Relaxed structures: Pnma SrZnO2(001) on P63mc ZnO(0001)A

2 cells of SrZnO2(001) on 4 of ZnO(0001)A, with [010] along [11-20]; the film is strained by −3.0% and −3.3% in the plane and +2.0% along its normal. The learned potential PET-MAD placed the film on the substrate, for up to three pairs of terminations. DFT then relaxed up to 6 Å on each side of the interface, with the rest of the substrate held and the rest of the film rigid, and the same atoms of each slab alone.

The interface (68 O, 16 Sr and 52 Zn atoms), relaxed in r2SCAN+rVV10:
136
Lattice="6.4641 0 0 -3.232 5.5981 0 0 0 60.48" pbc="T T F"
O 1.612 0.902 7.515
O -0.032 3.749 7.521
O 3.259 3.75 7.518
Zn -1.618 4.667 8.024
Zn 0.236 2.005 8.097
Zn 2.99 2.005 8.093
Zn 1.613 4.393 8.087
O -0.012 1.861 10.036
O 3.242 1.861 10.032
O 1.615 4.678 10.029
O -1.617 4.666 10.073
Zn 1.615 0.912 10.672
Zn 4.846 0.931 10.675
Zn -0.019 3.743 10.671
Zn 3.249 3.742 10.67
O 1.616 0.933 12.642
O 4.848 0.933 12.642
O 0 3.732 12.642
O 3.232 3.732 12.642
Zn 0 1.866 13.267
Zn 3.232 1.866 13.267
Zn -1.616 4.665 13.267
Zn 1.616 4.665 13.267
O 0 1.866 15.243
O 3.232 1.866 15.243
O -1.616 4.665 15.243
O 1.616 4.665 15.243
Zn 1.616 0.933 15.868
Zn 4.848 0.933 15.868
Zn 0 3.732 15.868
Zn 3.232 3.732 15.868
O 1.616 0.933 17.844
O 4.848 0.933 17.844
O 0 3.732 17.844
O 3.232 3.732 17.844
Zn 0 1.866 18.469
Zn 3.232 1.866 18.469
Zn -1.616 4.665 18.469
Zn 1.616 4.665 18.469
O 0 1.866 20.445
O 3.232 1.866 20.445
O -1.616 4.665 20.445
O 1.616 4.665 20.445
Zn 1.616 0.933 21.07
Zn 4.848 0.933 21.07
Zn 0 3.732 21.07
Zn 3.232 3.732 21.07
O 1.616 0.933 23.046
O 4.848 0.933 23.046
O 0 3.732 23.046
O 3.232 3.732 23.046
Zn 0 1.866 23.671
Zn 3.232 1.866 23.671
Zn -1.616 4.665 23.671
Zn 1.616 4.665 23.671
O 0.001 1.879 25.638
O -1.621 4.655 25.623
O 1.622 4.655 25.623
O 3.233 1.866 25.68
Zn 1.585 0.904 26.253
Zn 4.88 0.904 26.253
Zn 0.001 3.753 26.296
Zn 3.233 3.767 26.286
O 1.604 0.882 28.235
O 4.862 0.882 28.235
O 0.001 3.796 28.222
O 3.233 3.733 28.278
Zn 3.233 1.839 28.421
Zn 0.001 1.904 28.872
Zn -1.6 4.626 29.05
Zn 1.603 4.626 29.05
O 0.002 2.111 30.702
O -1.63 4.659 30.965
O 1.634 4.659 30.965
Zn 0.002 3.843 31.722
Zn 3.234 4.211 31.972
Sr 1.626 1.244 32.171
Sr 4.842 1.244 32.171
O 3.234 2.769 33.254
O 0.002 2.772 33.409
O 3.234 5.546 33.511
O 0.002 5.532 33.563
Zn 0.002 1.379 34.834
Zn 3.234 1.356 34.828
Sr -1.603 4.121 34.782
Sr 1.606 4.121 34.782
O 1.625 1.713 35.864
O 4.844 1.713 35.864
O 0 4.457 36.749
O 3.232 4.457 36.749
Sr 0.004 2 37.802
Sr 3.236 2 37.802
Zn -1.616 4.759 37.804
Zn 1.616 4.759 37.804
O 1.628 0.571 39.12
O 4.86 0.571 39.12
O -1.606 3.37 39.256
O 1.626 3.37 39.256
Zn 1.615 1.96 40.571
Zn 4.847 1.96 40.571
Sr 0.004 4.799 40.573
Sr 3.236 4.799 40.573
O 0 1.656 41.627
O 3.232 1.656 41.627
O -1.6 4.502 42.521
O 1.632 4.502 42.521
Sr 1.628 1.362 43.575
Sr 4.86 1.362 43.575
Zn 0.018 4.204 43.576
Zn 3.25 4.204 43.576
O 0.006 2.792 44.89
O 3.238 2.792 44.89
O -3.222 5.59 45.031
O 0.01 5.59 45.031
Zn 0.016 1.405 46.343
Zn 3.248 1.405 46.343
Sr -1.602 4.16 46.346
Sr 1.63 4.16 46.346
O 1.63 1.704 47.4
O 4.862 1.704 47.4
O 0.014 4.457 48.269
O 3.246 4.457 48.269
Zn -1.602 4.838 49.288
Zn 1.63 4.838 49.288
Sr 0.013 2.098 49.374
Sr 3.245 2.098 49.374
O 1.628 0.649 50.581
O 4.861 0.649 50.581
O -1.603 3.511 50.837
O 1.629 3.511 50.837
Sr 0.014 4.989 51.989
Sr 3.246 4.989 51.989
Zn 1.626 2.078 52.179
Zn 4.858 2.078 52.179
O 0.01 1.635 52.983
O 3.243 1.635 52.983

The strained slab of Pnma SrZnO2(001) alone (32 O, 16 Sr and 16 Zn atoms), relaxed in r2SCAN+rVV10:
64
Lattice="6.4641 0 0 -3.232 5.5981 0 0 0 35.84" pbc="T T F"
O -1.613 4.567 7.014
O 1.619 4.585 7.009
Zn 0.007 4.116 7.815
Zn 3.231 4.116 7.815
Sr 1.619 1.196 8.005
Sr 4.851 1.208 8.005
O 0.006 2.676 9.152
O 3.232 2.676 9.153
O 0.003 5.541 9.416
O 3.235 5.542 9.417
Sr -1.613 4.092 10.627
Sr 1.619 4.092 10.628
Zn 0.004 1.353 10.71
Zn 3.235 1.353 10.71
O 1.62 1.738 11.726
O 4.852 1.739 11.725
O 0.001 4.484 12.596
O 3.233 4.484 12.596
Sr 0.005 2.027 13.649
Sr 3.237 2.027 13.649
Zn -1.615 4.786 13.651
Zn 1.617 4.786 13.651
O 1.629 0.598 14.967
O 4.862 0.598 14.967
O -1.605 3.397 15.102
O 1.627 3.397 15.102
Zn 1.616 1.987 16.418
Zn 4.848 1.987 16.418
Sr 0.005 4.826 16.42
Sr 3.237 4.826 16.42
O 0.002 1.683 17.474
O 3.234 1.683 17.474
O -1.599 4.529 18.367
O 1.633 4.529 18.367
Sr 1.629 1.389 19.422
Sr 4.862 1.389 19.422
Zn 0.02 4.231 19.423
Zn 3.252 4.231 19.423
O 0.007 2.819 20.737
O 3.24 2.819 20.737
O 0.011 0.019 20.878
O 3.243 0.019 20.878
Zn 0.017 1.432 22.19
Zn 3.249 1.432 22.19
Sr -1.601 4.187 22.193
Sr 1.631 4.187 22.193
O 1.631 1.731 23.247
O 4.864 1.731 23.247
O 0.015 4.484 24.116
O 3.247 4.484 24.116
Zn -1.601 4.865 25.135
Zn 1.632 4.865 25.135
Sr 0.014 2.126 25.22
Sr 3.246 2.126 25.22
O 1.63 0.676 26.428
O 4.862 0.676 26.428
O -1.602 3.539 26.684
O 1.63 3.539 26.684
Sr 0.016 5.016 27.836
Sr 3.248 5.016 27.836
Zn 1.627 2.105 28.026
Zn 4.86 2.105 28.026
O 0.012 1.662 28.829
O 3.244 1.662 28.829

The interface (68 O, 16 Sr and 52 Zn atoms), relaxed in r2SCAN+rVV10:
136
Lattice="6.4641 0 0 -3.232 5.5981 0 0 0 60.48" pbc="T T F"
Zn -1.612 2.805 7.444
O 4.848 1.049 8.276
O -0.094 3.686 8.278
O 3.323 3.683 8.28
O 1.618 0.936 8.36
Zn 1.617 4.669 8.681
Zn 0.112 1.801 9.052
Zn 3.119 1.805 9.05
Zn -1.618 4.797 9.055
O 1.617 4.664 10.755
O -0.005 1.868 10.997
O 3.227 1.868 10.998
O -1.617 4.663 10.999
Zn 4.846 0.889 11.546
Zn 0.038 3.752 11.547
Zn 3.193 3.752 11.548
Zn 1.614 0.933 11.59
O 1.616 0.933 13.532
O 4.848 0.933 13.532
O 0 3.732 13.532
O 3.232 3.732 13.532
Zn 0 1.866 14.158
Zn 3.232 1.866 14.158
Zn -1.616 4.665 14.158
Zn 1.616 4.665 14.158
O 0 1.866 16.133
O 3.232 1.866 16.133
O -1.616 4.665 16.133
O 1.616 4.665 16.133
Zn 1.616 0.933 16.759
Zn 4.848 0.933 16.759
Zn 0 3.732 16.759
Zn 3.232 3.732 16.759
O 1.616 0.933 18.734
O 4.848 0.933 18.734
O 0 3.732 18.734
O 3.232 3.732 18.734
Zn 0 1.866 19.359
Zn 3.232 1.866 19.359
Zn -1.616 4.665 19.359
Zn 1.616 4.665 19.359
O 0 1.866 21.335
O 3.232 1.866 21.335
O -1.616 4.665 21.335
O 1.616 4.665 21.335
Zn 1.616 0.933 21.96
Zn 4.848 0.933 21.96
Zn 0 3.732 21.96
Zn 3.232 3.732 21.96
O 1.616 0.933 23.936
O 4.848 0.933 23.936
O 0 3.732 23.936
O 3.232 3.732 23.936
Zn 0 1.866 24.561
Zn 3.232 1.866 24.561
Zn -1.616 4.665 24.561
Zn 1.616 4.665 24.561
O -0.038 1.849 26.494
O -1.658 4.633 26.506
O 1.686 4.687 26.516
O 3.295 1.904 26.613
Zn 1.612 0.929 26.946
Zn 0.033 3.75 27.049
Zn 4.909 0.87 27.315
Zn 3.212 3.803 27.362
O 1.588 0.921 28.902
O 0.109 3.788 28.922
Zn 3.208 1.813 29.198
O 4.897 0.992 29.338
O 3.336 3.696 29.444
Zn 0.087 2.006 29.499
Zn -1.437 4.675 29.519
O -0.719 5.242 31.279
O 0.525 2.194 31.412
Sr 4.587 0.782 32.001
Sr 2.68 3.47 32.072
Zn 1.299 0.689 32.229
Zn -0.401 3.639 32.197
O 4.761 2.847 33.366
O 3.205 5.547 33.399
O 2.433 1.465 33.641
O 0.83 4.239 33.629
Sr 0.375 2.121 34.879
Zn 3.672 2.166 34.9
Sr -1.218 4.931 34.911
Zn 2.055 4.941 34.912
O 4.782 0.931 35.939
O 3.168 3.728 35.969
O 1.486 0.896 36.832
O -0.13 3.695 36.832
Zn 0.94 2.446 37.887
Sr 4.209 2.463 37.886
Zn -0.676 5.245 37.887
Sr 2.593 5.262 37.886
O 3.783 0.341 39.203
O 2.167 3.14 39.203
O -0.258 1.743 39.339
O -1.874 4.543 39.339
Zn 4.979 1.047 40.655
Sr 1.785 1.063 40.657
Zn 3.363 3.846 40.655
Sr 0.169 3.862 40.657
O 3.909 2.294 41.71
O 2.293 5.093 41.71
O 0.725 2.304 42.604
O -0.891 5.103 42.604
Sr 4.468 0.737 43.659
Zn 1.276 0.753 43.66
Sr 2.852 3.536 43.659
Zn -0.34 3.552 43.66
O 0.048 0.058 44.973
O -1.568 2.857 44.973
O 2.473 1.454 45.114
O 0.857 4.253 45.114
Sr 0.428 2.135 46.43
Zn 3.699 2.155 46.427
Sr -1.188 4.934 46.43
Zn 2.083 4.954 46.427
O 4.766 0.906 47.483
O 3.15 3.705 47.483
O 1.494 0.884 48.352
O -0.122 3.683 48.352
Zn 1.015 2.473 49.371
Zn -0.601 5.272 49.371
Sr 4.298 2.504 49.457
Sr 2.682 5.303 49.457
O 3.851 0.381 50.664
O 2.235 3.179 50.664
O -0.134 1.811 50.92
O -1.75 4.61 50.92
Sr 1.954 1.149 52.072
Sr 0.338 3.948 52.072
Zn 5.088 1.097 52.262
Zn 3.472 3.896 52.262
O 3.895 2.275 53.066
O 2.279 5.074 53.066
